Relaxed structures from a DFT study of the ligand transfer F* + SiCl2(CH3)2 → Cl* + SiFCl(CH3)2, which hands Cl to a top Al atom (originally bonded to 6 F) on α-AlF3(01-12) at its sixfold site

They can include metastable forms and reference structures, such as a clean host or a free molecule. Learned potentials proposed many of the starting structures, and made any amorphous part.

A slab (Al48C2Cl2F144H6Si), relaxed in r2SCAN+rVV10 with the first 56 atoms held:
203
Lattice="13.872 0 0 0.5614 13.8607 0 0 0 27.5" pbc="T T F"
F 6.68 0.451 6
F 13.616 0.451 6.001
F 3.353 3.916 6
F 10.285 3.914 6.001
F 6.958 7.379 6.001
F 13.898 7.383 6
F 3.633 10.847 6
F 10.57 10.849 6
F 1.965 0.369 7.363
F 8.901 0.369 7.363
F 3.991 1.794 7.396
F 10.927 1.794 7.397
F 5.574 3.834 7.363
F 12.509 3.834 7.362
F 0.663 5.26 7.395
F 7.6 5.259 7.396
F 2.246 7.3 7.363
F 9.181 7.299 7.362
F 4.272 8.725 7.396
F 11.207 8.725 7.395
F 5.854 10.765 7.363
F 12.791 10.765 7.363
F 0.944 12.19 7.396
F 7.88 12.19 7.396
Al 0.153 0.141 7.579
Al 7.089 0.141 7.579
Al 3.762 3.606 7.579
Al 10.697 3.606 7.58
Al 0.434 7.072 7.579
Al 7.37 7.071 7.579
Al 4.042 10.536 7.579
Al 10.978 10.537 7.579
Al 3.605 0.18 7.966
Al 10.541 0.18 7.967
Al 0.277 3.646 7.966
Al 7.214 3.645 7.967
Al 3.886 7.111 7.966
Al 10.822 7.111 7.965
Al 0.559 10.576 7.966
Al 7.494 10.576 7.966
F 6.93 1.913 8.076
F 13.866 1.913 8.076
F 2.002 3.298 8.083
F 8.938 3.297 8.086
F 3.603 5.378 8.076
F 10.539 5.378 8.075
F 5.611 6.763 8.085
F 12.546 6.763 8.082
F 7.211 8.843 8.075
F 14.147 8.843 8.077
F 2.283 10.227 8.084
F 9.219 10.228 8.083
F 3.883 12.308 8.076
F 10.819 12.308 8.077
F 5.891 13.693 8.084
F 12.827 13.693 8.084
F 4.14 3.34 9.424
F 11.077 3.336 9.418
F 0.812 6.801 9.423
F 7.748 6.803 9.421
F 4.426 10.268 9.417
F 1.096 13.735 9.421
F 8.028 13.734 9.423
F 11.338 10.288 9.46
F 3.291 0.607 9.614
F 10.226 0.588 9.618
F 6.897 4.07 9.615
F 13.837 4.071 9.615
F 3.572 7.534 9.615
F 10.511 7.53 9.615
F 7.199 11.005 9.616
F 14.119 11 9.614
F 5.455 0.6 10.875
F 12.393 0.594 10.868
F 0.668 2.017 10.877
F 7.6 2.017 10.878
F 2.13 4.064 10.878
F 9.063 4.063 10.873
F 4.276 5.482 10.883
F 11.213 5.475 10.873
F 5.738 7.527 10.874
F 12.676 7.522 10.881
F 0.959 8.941 10.874
F 7.887 8.947 10.879
F 2.414 10.993 10.864
F 9.355 10.999 10.942
F 4.559 12.415 10.874
F 11.49 12.403 10.943
Al 0.271 0.275 11.136
Al 7.207 0.278 11.138
Al 3.881 3.742 11.14
Al 10.817 3.739 11.133
Al 0.555 7.207 11.141
Al 7.491 7.207 11.135
Al 4.163 10.674 11.13
Al 11.106 10.663 11.221
Al 3.742 0.281 11.349
Al 0.416 3.745 11.349
Al 7.351 3.746 11.348
Al 4.024 7.212 11.349
Al 0.702 10.671 11.345
Al 7.636 10.678 11.35
Al 10.679 0.278 11.353
Al 10.962 7.202 11.352
F 3.494 2.044 11.616
F 10.427 2.044 11.601
F 5.597 3.422 11.612
F 12.535 3.419 11.609
F 7.1 5.508 11.613
F 14.041 5.507 11.617
F 2.273 6.885 11.614
F 9.205 6.877 11.609
F 3.778 8.975 11.612
F 10.709 8.952 11.629
F 12.835 10.331 11.616
F 5.88 10.352 11.599
F 7.377 12.442 11.617
F 14.324 12.437 11.61
F 2.552 13.818 11.611
F 9.482 13.825 11.618
F 6.891 0.749 12.873
F 13.837 0.753 12.868
F 3.576 4.207 12.879
F 10.505 4.199 12.867
F 7.177 7.672 12.869
F 14.122 7.673 12.881
F 3.858 11.144 12.861
F 10.854 11.058 12.983
F 4.131 0.011 13.07
F 11.081 0.044 13.065
F 0.813 3.476 13.068
F 7.735 3.468 13.069
F 4.412 6.937 13.069
F 11.353 6.906 13.067
F 1.111 10.389 13.056
F 8.005 10.4 13.069
F 1.24 12.545 14.35
F 2.121 0.641 14.431
F 9.048 0.673 14.412
F 4.262 2.145 14.422
F 11.22 2.146 14.411
F 5.725 4.099 14.433
F 12.667 4.103 14.401
F 0.94 5.614 14.422
F 7.876 5.602 14.398
F 2.401 7.569 14.432
F 9.329 7.557 14.408
F 11.475 9.027 14.421
F 4.573 9.071 14.399
F 6.007 11.044 14.385
F 12.983 11.037 14.421
F 8.154 12.552 14.436
Al 0.377 0.412 14.514
Al 7.311 0.43 14.517
Al 3.981 3.883 14.528
Al 10.923 3.875 14.511
Al 7.59 7.338 14.513
Al 0.654 7.355 14.533
Al 4.271 10.809 14.505
Al 11.239 10.776 14.726
Al 3.882 0.395 14.914
Al 10.822 0.404 14.892
Al 0.552 3.863 14.907
Al 7.495 3.864 14.91
Al 4.169 7.331 14.909
Al 11.097 7.311 14.904
Al 0.86 10.806 14.886
Al 7.758 10.79 14.88
F 5.684 0.096 15.095
F 12.627 0.08 15.095
F 0.246 2.061 15.119
F 7.172 2.068 15.14
F 9.294 3.544 15.084
F 2.354 3.561 15.103
F 3.854 5.53 15.133
F 10.791 5.509 15.117
F 5.968 7.005 15.091
F 12.903 7.02 15.114
F 0.533 9.002 15.142
F 7.447 8.982 15.124
F 2.656 10.462 15.06
F 9.521 10.481 15.1
F 4.139 12.451 15.124
F 11.025 12.51 15.068
F 3.607 0.8 16.503
F 10.547 0.831 16.483
F 0.249 4.269 16.491
F 7.226 4.292 16.495
F 10.758 7.636 16.504
F 3.903 7.761 16.492
F 7.422 11.177 16.475
F 0.696 11.279 16.472
Cl 11.819 10.466 17.049
H 9.015 12.474 17.454
H 8.55 9.394 17.668
H 10.445 13.21 18.225
C 9.657 12.466 18.336
H 9.714 8.414 18.59
C 9.172 9.358 18.562
Si 10.33 10.779 18.586
H 9.039 12.727 19.199
H 8.518 9.428 19.434
Cl 11.505 10.71 20.254

A slab (Al48C2Cl2F144H6Si), relaxed in r2SCAN+rVV10 with the first 56 atoms held:
203
Lattice="13.872 0 0 0.5614 13.8607 0 0 0 27.5" pbc="T T F"
F 6.68 0.451 6
F 13.616 0.451 6.001
F 3.353 3.916 6
F 10.285 3.914 6.001
F 6.958 7.379 6.001
F 13.898 7.383 6
F 3.633 10.847 6
F 10.57 10.849 6
F 1.965 0.369 7.363
F 8.901 0.369 7.363
F 3.991 1.794 7.396
F 10.927 1.794 7.397
F 5.574 3.834 7.363
F 12.509 3.834 7.362
F 0.663 5.26 7.395
F 7.6 5.259 7.396
F 2.246 7.3 7.363
F 9.181 7.299 7.362
F 4.272 8.725 7.396
F 11.207 8.725 7.395
F 5.854 10.765 7.363
F 12.791 10.765 7.363
F 0.944 12.19 7.396
F 7.88 12.19 7.396
Al 0.153 0.141 7.579
Al 7.089 0.141 7.579
Al 3.762 3.606 7.579
Al 10.697 3.606 7.58
Al 0.434 7.072 7.579
Al 7.37 7.071 7.579
Al 4.042 10.536 7.579
Al 10.978 10.537 7.579
Al 3.605 0.18 7.966
Al 10.541 0.18 7.967
Al 0.277 3.646 7.966
Al 7.214 3.645 7.967
Al 3.886 7.111 7.966
Al 10.822 7.111 7.965
Al 0.559 10.576 7.966
Al 7.494 10.576 7.966
F 6.93 1.913 8.076
F 13.866 1.913 8.076
F 2.002 3.298 8.083
F 8.938 3.297 8.086
F 3.603 5.378 8.076
F 10.539 5.378 8.075
F 5.611 6.763 8.085
F 12.546 6.763 8.082
F 7.211 8.843 8.075
F 14.147 8.843 8.077
F 2.283 10.227 8.084
F 9.219 10.228 8.083
F 3.883 12.308 8.076
F 10.819 12.308 8.077
F 5.891 13.693 8.084
F 12.827 13.693 8.084
F 4.139 3.34 9.424
F 11.077 3.336 9.419
F 0.812 6.801 9.423
F 7.748 6.803 9.421
F 4.426 10.268 9.417
F 1.096 13.735 9.421
F 8.028 13.734 9.423
F 11.338 10.288 9.46
F 3.291 0.607 9.615
F 10.227 0.587 9.619
F 6.897 4.071 9.614
F 13.837 4.071 9.615
F 3.572 7.534 9.615
F 10.51 7.53 9.615
F 7.199 11.006 9.616
F 14.118 11 9.613
F 5.455 0.6 10.876
F 12.393 0.595 10.87
F 0.669 2.017 10.878
F 7.601 2.018 10.876
F 2.13 4.064 10.879
F 9.063 4.064 10.873
F 4.276 5.481 10.884
F 11.213 5.476 10.874
F 5.737 7.527 10.874
F 12.676 7.522 10.881
F 0.958 8.941 10.874
F 7.886 8.947 10.877
F 2.414 10.993 10.862
F 9.355 10.999 10.94
F 4.559 12.415 10.875
F 11.491 12.404 10.944
Al 0.272 0.275 11.137
Al 7.208 0.278 11.137
Al 3.881 3.742 11.14
Al 10.817 3.74 11.133
Al 0.554 7.207 11.141
Al 7.491 7.207 11.135
Al 4.163 10.674 11.129
Al 11.105 10.663 11.221
Al 0.416 3.745 11.35
Al 7.351 3.746 11.348
Al 4.024 7.211 11.349
Al 0.701 10.671 11.345
Al 7.636 10.677 11.349
Al 3.743 0.281 11.35
Al 10.679 0.278 11.353
Al 10.961 7.203 11.352
F 3.494 2.044 11.616
F 10.427 2.045 11.601
F 5.597 3.421 11.612
F 12.535 3.42 11.61
F 7.1 5.508 11.613
F 14.041 5.508 11.616
F 2.272 6.885 11.614
F 9.204 6.877 11.609
F 3.778 8.975 11.611
F 10.708 8.953 11.629
F 12.834 10.331 11.617
F 5.88 10.352 11.598
F 7.377 12.442 11.618
F 14.325 12.437 11.611
F 2.552 13.818 11.612
F 9.483 13.825 11.618
F 6.892 0.752 12.87
F 13.841 0.753 12.87
F 3.576 4.205 12.88
F 10.505 4.2 12.867
F 7.176 7.673 12.869
F 14.122 7.673 12.881
F 3.855 11.144 12.859
F 10.852 11.059 12.983
F 4.129 0.013 13.073
F 11.082 0.045 13.065
F 0.812 3.478 13.069
F 7.736 3.469 13.068
F 4.412 6.937 13.069
F 11.352 6.907 13.068
F 1.11 10.388 13.055
F 8.009 10.396 13.066
F 1.24 12.544 14.347
F 2.124 0.638 14.448
F 9.049 0.674 14.412
F 4.263 2.144 14.432
F 11.221 2.147 14.41
F 5.725 4.1 14.429
F 12.666 4.105 14.404
F 0.938 5.615 14.425
F 7.875 5.603 14.401
F 2.401 7.568 14.43
F 9.327 7.56 14.408
F 11.472 9.028 14.422
F 4.572 9.07 14.399
F 6.007 11.042 14.368
F 12.983 11.036 14.421
F 8.158 12.552 14.422
Al 0.378 0.411 14.516
Al 7.313 0.429 14.513
Al 3.982 3.882 14.53
Al 10.923 3.876 14.512
Al 7.589 7.34 14.513
Al 0.653 7.355 14.533
Al 4.271 10.807 14.502
Al 11.238 10.778 14.726
Al 3.887 0.39 14.92
Al 10.823 0.406 14.893
Al 0.552 3.864 14.909
Al 7.494 3.863 14.909
Al 4.167 7.33 14.909
Al 11.095 7.312 14.904
Al 0.859 10.806 14.885
Al 7.755 10.794 14.874
F 5.689 0.09 15.091
F 12.628 0.08 15.097
F 0.245 2.061 15.118
F 7.171 2.068 15.137
F 9.293 3.544 15.085
F 2.353 3.561 15.103
F 3.855 5.53 15.134
F 10.789 5.511 15.116
F 5.966 7.007 15.092
F 12.902 7.021 15.114
F 0.533 9.002 15.142
F 7.446 8.986 15.125
F 2.655 10.462 15.058
F 9.518 10.485 15.104
F 4.144 12.447 15.125
F 11.026 12.511 15.068
F 3.628 0.786 16.514
F 10.548 0.834 16.483
F 0.252 4.267 16.494
F 7.221 4.288 16.494
F 10.756 7.637 16.505
F 3.898 7.761 16.492
F 7.405 11.196 16.463
F 0.696 11.28 16.471
Cl 11.819 10.467 17.051
H 9.044 12.491 17.414
H 8.551 9.394 17.625
H 10.447 13.214 18.244
C 9.654 12.471 18.318
C 9.15 9.365 18.534
H 9.686 8.418 18.587
Si 10.315 10.78 18.574
H 9.005 12.725 19.16
H 8.475 9.448 19.389
Cl 11.468 10.703 20.256

A slab (Al48C2Cl2F144H6Si), relaxed in r2SCAN+rVV10 with the first 56 atoms held:
203
Lattice="13.872 0 0 0.5614 13.8607 0 0 0 27.5" pbc="T T F"
F 6.68 0.451 6
F 13.616 0.451 6.001
F 3.353 3.916 6
F 10.285 3.914 6.001
F 6.958 7.379 6.001
F 13.898 7.383 6
F 3.633 10.847 6
F 10.57 10.849 6
F 1.965 0.369 7.363
F 8.901 0.369 7.363
F 3.991 1.794 7.396
F 10.927 1.794 7.397
F 5.574 3.834 7.363
F 12.509 3.834 7.362
F 0.663 5.26 7.395
F 7.6 5.259 7.396
F 2.246 7.3 7.363
F 9.181 7.299 7.362
F 4.272 8.725 7.396
F 11.207 8.725 7.395
F 5.854 10.765 7.363
F 12.791 10.765 7.363
F 0.944 12.19 7.396
F 7.88 12.19 7.396
Al 0.153 0.141 7.579
Al 7.089 0.141 7.579
Al 3.762 3.606 7.579
Al 10.697 3.606 7.58
Al 0.434 7.072 7.579
Al 7.37 7.071 7.579
Al 4.042 10.536 7.579
Al 10.978 10.537 7.579
Al 3.605 0.18 7.966
Al 10.541 0.18 7.967
Al 0.277 3.646 7.966
Al 7.214 3.645 7.967
Al 3.886 7.111 7.966
Al 10.822 7.111 7.965
Al 0.559 10.576 7.966
Al 7.494 10.576 7.966
F 6.93 1.913 8.076
F 13.866 1.913 8.076
F 2.002 3.298 8.083
F 8.938 3.297 8.086
F 3.603 5.378 8.076
F 10.539 5.378 8.075
F 5.611 6.763 8.085
F 12.546 6.763 8.082
F 7.211 8.843 8.075
F 14.147 8.843 8.077
F 2.283 10.227 8.084
F 9.219 10.228 8.083
F 3.883 12.308 8.076
F 10.819 12.308 8.077
F 5.891 13.693 8.084
F 12.827 13.693 8.084
F 4.143 3.337 9.418
F 0.814 6.804 9.421
F 7.747 6.806 9.424
F 4.421 10.27 9.423
F 11.358 10.267 9.419
F 1.094 13.731 9.423
F 8.03 13.733 9.422
F 11.059 3.357 9.459
F 3.293 0.604 9.616
F 10.228 0.599 9.616
F 6.918 4.075 9.617
F 13.839 4.069 9.614
F 3.571 7.538 9.614
F 10.509 7.517 9.618
F 7.179 11.002 9.614
F 14.118 11.002 9.615
F 5.459 0.598 10.877
F 12.395 0.589 10.882
F 0.679 2.01 10.874
F 7.607 2.016 10.877
F 2.132 4.062 10.868
F 9.075 4.068 10.94
F 4.276 5.484 10.874
F 11.209 5.472 10.943
F 5.735 7.531 10.875
F 12.673 7.525 10.869
F 0.948 8.946 10.878
F 7.881 8.95 10.877
F 2.411 10.994 10.877
F 9.344 10.996 10.874
F 4.558 12.412 10.882
F 11.494 12.406 10.874
Al 0.276 0.276 11.139
Al 7.212 0.278 11.136
Al 3.882 3.743 11.131
Al 0.551 7.204 11.137
Al 7.487 7.209 11.14
Al 4.162 10.672 11.139
Al 11.098 10.669 11.133
Al 10.825 3.732 11.217
Al 3.746 0.281 11.349
Al 10.68 0.272 11.348
Al 0.42 3.74 11.347
Al 4.022 7.211 11.349
Al 0.698 10.674 11.349
Al 7.632 10.677 11.347
Al 7.355 3.748 11.351
Al 10.959 7.208 11.354
F 3.497 2.044 11.613
F 10.429 2.02 11.628
F 5.599 3.42 11.598
F 12.553 3.398 11.614
F 7.095 5.512 11.616
F 14.042 5.505 11.611
F 2.27 6.888 11.61
F 9.201 6.895 11.617
F 3.774 8.975 11.616
F 10.707 8.976 11.601
F 5.878 10.353 11.612
F 12.816 10.35 11.61
F 7.381 12.44 11.613
F 14.323 12.437 11.617
F 2.555 13.814 11.615
F 9.486 13.807 11.612
F 6.907 0.747 12.873
F 13.842 0.744 12.877
F 3.577 4.211 12.862
F 7.169 7.685 12.872
F 14.118 7.68 12.871
F 3.856 11.139 12.878
F 10.79 11.133 12.869
F 10.574 4.119 12.978
F 4.14 0.008 13.07
F 0.821 3.457 13.06
F 7.722 3.465 13.066
F 4.41 6.938 13.07
F 11.363 6.978 13.064
F 1.094 10.405 13.067
F 8.017 10.401 13.068
F 11.625 13.836 13.069
F 2.128 0.64 14.418
F 4.295 2.141 14.408
F 11.196 2.09 14.43
F 5.726 4.115 14.381
F 12.696 4.096 14.444
F 0.949 5.61 14.358
F 7.876 5.623 14.402
F 2.398 7.565 14.429
F 9.327 7.606 14.401
F 4.544 9.074 14.414
F 11.502 9.076 14.415
F 6.007 11.03 14.432
F 12.951 11.035 14.404
F 1.233 12.541 14.414
F 8.155 12.539 14.391
Al 0.385 0.42 14.523
Al 7.306 0.416 14.519
F 9.051 0.627 14.462
Al 3.992 3.879 14.506
Al 0.653 7.34 14.518
Al 7.592 7.359 14.517
Al 4.264 10.811 14.526
Al 11.207 10.801 14.512
Al 10.947 3.839 14.72
Al 3.89 0.399 14.908
Al 10.832 0.373 14.897
Al 0.576 3.869 14.895
Al 7.479 3.873 14.882
Al 4.162 7.324 14.913
Al 11.094 7.33 14.898
Al 0.838 10.792 14.905
Al 7.777 10.796 14.906
F 5.687 0.077 15.101
F 12.634 0.076 15.101
F 0.259 2.061 15.145
F 7.158 2.061 15.129
F 2.374 3.53 15.059
F 9.237 3.535 15.089
F 3.858 5.52 15.128
F 10.742 5.572 15.05
F 5.964 7.026 15.093
F 12.904 7.012 15.1
F 0.527 8.992 15.121
F 7.453 9.002 15.139
F 2.637 10.488 15.102
F 9.576 10.48 15.083
F 11.078 12.439 15.124
F 4.136 12.459 15.13
F 10.555 0.702 16.516
F 3.606 0.82 16.493
F 0.422 4.338 16.484
F 7.147 4.306 16.462
F 3.877 7.737 16.498
F 10.805 7.752 16.482
F 0.541 11.21 16.489
F 7.513 11.237 16.489
Cl 11.504 3.645 17.087
H 8.714 1.514 17.631
H 8.172 3.176 17.993
C 8.734 2.319 18.363
H 11.626 0.616 18.656
Si 10.466 2.759 18.768
H 8.26 1.97 19.285
C 11.605 1.445 19.362
H 12.614 1.84 19.489
Cl 10.475 4.317 20.093
H 11.258 1.082 20.332

A slab (Al48ClF143), relaxed in r2SCAN+rVV10 with the first 56 atoms held:
192
Lattice="13.872 0 0 0.5614 13.8607 0 0 0 27.5" pbc="T T F"
F 6.68 0.451 6
F 13.616 0.451 6.001
F 3.353 3.916 6
F 10.285 3.914 6.001
F 6.958 7.379 6.001
F 13.898 7.383 6
F 3.633 10.847 6
F 10.57 10.849 6
F 1.965 0.369 7.363
F 8.901 0.369 7.363
F 3.991 1.794 7.396
F 10.927 1.794 7.397
F 5.574 3.834 7.363
F 12.509 3.834 7.362
F 0.663 5.26 7.395
F 7.6 5.259 7.396
F 2.246 7.3 7.363
F 9.181 7.299 7.362
F 4.272 8.725 7.396
F 11.207 8.725 7.395
F 5.854 10.765 7.363
F 12.791 10.765 7.363
F 0.944 12.19 7.396
F 7.88 12.19 7.396
Al 0.153 0.141 7.579
Al 7.089 0.141 7.579
Al 3.762 3.606 7.579
Al 10.697 3.606 7.58
Al 0.434 7.072 7.579
Al 7.37 7.071 7.579
Al 4.042 10.536 7.579
Al 10.978 10.537 7.579
Al 3.605 0.18 7.966
Al 10.541 0.18 7.967
Al 0.277 3.646 7.966
Al 7.214 3.645 7.967
Al 3.886 7.111 7.966
Al 10.822 7.111 7.965
Al 0.559 10.576 7.966
Al 7.494 10.576 7.966
F 6.93 1.913 8.076
F 13.866 1.913 8.076
F 2.002 3.298 8.083
F 8.938 3.297 8.086
F 3.603 5.378 8.076
F 10.539 5.378 8.075
F 5.611 6.763 8.085
F 12.546 6.763 8.082
F 7.211 8.843 8.075
F 14.147 8.843 8.077
F 2.283 10.227 8.084
F 9.219 10.228 8.083
F 3.883 12.308 8.076
F 10.819 12.308 8.077
F 5.891 13.693 8.084
F 12.827 13.693 8.084
F 4.139 3.338 9.423
F 11.078 3.334 9.42
F 0.812 6.804 9.423
F 7.748 6.8 9.421
F 4.418 10.269 9.42
F 11.347 10.277 9.439
F 1.088 13.736 9.427
F 8.031 13.733 9.423
F 3.297 0.604 9.616
F 10.242 0.589 9.625
F 6.899 4.067 9.615
F 13.84 4.068 9.616
F 3.575 7.533 9.615
F 10.514 7.545 9.614
F 7.188 11.004 9.612
F 14.118 11.001 9.615
F 5.463 0.6 10.882
F 12.392 0.592 10.915
F 0.667 2.016 10.878
F 7.607 2.011 10.878
F 2.133 4.06 10.884
F 9.067 4.059 10.869
F 4.278 5.478 10.881
F 11.219 5.484 10.851
F 5.74 7.524 10.883
F 12.677 7.532 10.881
F 0.954 8.946 10.88
F 7.883 8.941 10.869
F 2.413 10.997 10.872
F 9.349 10.989 10.914
F 4.559 12.41 10.88
F 11.495 12.407 10.909
Al 0.279 0.276 11.144
Al 7.212 0.272 11.14
Al 3.885 3.739 11.141
Al 10.819 3.746 11.135
Al 0.556 7.207 11.14
Al 7.493 7.202 11.138
Al 4.159 10.67 11.138
Al 11.102 10.671 11.169
Al 7.356 3.74 11.347
Al 10.965 7.205 11.35
Al 0.701 10.675 11.348
Al 7.624 10.67 11.341
Al 3.751 0.278 11.351
Al 10.679 0.273 11.377
Al 0.417 3.745 11.353
Al 4.025 7.208 11.351
F 3.497 2.04 11.616
F 10.426 2.042 11.611
F 5.603 3.416 11.609
F 12.534 3.423 11.612
F 7.107 5.502 11.612
F 14.038 5.508 11.612
F 2.272 6.882 11.609
F 9.212 6.882 11.603
F 3.77 8.971 11.612
F 10.717 8.97 11.638
F 5.871 10.344 11.592
F 12.823 10.344 11.612
F 7.378 12.436 11.608
F 14.326 12.438 11.618
F 2.559 13.814 11.611
F 9.488 13.812 11.618
F 6.928 0.733 12.883
F 13.863 0.752 12.878
F 3.591 4.201 12.879
F 10.518 4.266 12.855
F 7.198 7.658 12.875
F 14.126 7.667 12.877
F 3.866 11.133 12.879
F 10.818 11.145 12.925
F 4.153 0.001 13.067
F 0.804 3.471 13.071
F 7.75 3.459 13.061
F 4.409 6.934 13.069
F 11.353 6.906 13.066
F 1.117 10.406 13.059
F 7.961 10.378 13.051
F 11.592 13.818 13.119
F 11.243 2.185 14.143
F 12.953 11.03 14.327
F 2.149 0.64 14.407
F 4.3 2.134 14.407
F 5.749 4.095 14.426
F 0.967 5.603 14.388
F 7.896 5.587 14.407
F 9.345 7.547 14.431
F 2.405 7.562 14.44
F 11.564 9.007 14.398
F 4.541 9.067 14.408
F 8.18 12.512 14.373
F 1.22 12.555 14.424
Al 0.412 0.436 14.524
Al 7.331 0.386 14.53
F 9.079 0.63 14.498
Al 4.009 3.872 14.526
Al 10.938 3.888 14.496
F 12.68 4.109 14.465
Al 0.664 7.337 14.527
Al 7.6 7.322 14.526
Al 4.258 10.803 14.533
F 6.003 11.02 14.471
Al 11.22 10.71 14.566
Al 3.908 0.39 14.91
Al 10.873 0.577 14.918
Al 7.516 3.839 14.905
Al 0.586 3.874 14.923
Al 4.173 7.318 14.916
Al 11.115 7.294 14.917
F 9.539 10.306 14.942
Al 0.823 10.795 14.891
Al 7.781 10.753 14.89
F 5.704 0.058 15.098
F 12.642 0.168 15.075
F 7.189 2.041 15.119
F 0.292 2.077 15.142
F 2.383 3.543 15.089
F 9.32 3.517 15.054
F 3.867 5.517 15.131
F 10.787 5.513 15.143
F 5.968 6.985 15.078
F 12.919 6.975 15.101
F 0.518 8.989 15.109
F 7.428 8.96 15.133
F 2.627 10.491 15.101
F 4.133 12.456 15.124
Cl 11.055 12.371 15.995
F 10.699 1.359 16.387
F 3.619 0.815 16.489
F 0.329 4.313 16.502
F 7.25 4.253 16.491
F 3.905 7.742 16.499
F 10.838 7.753 16.489
F 0.498 11.2 16.467
F 7.596 11.206 16.477
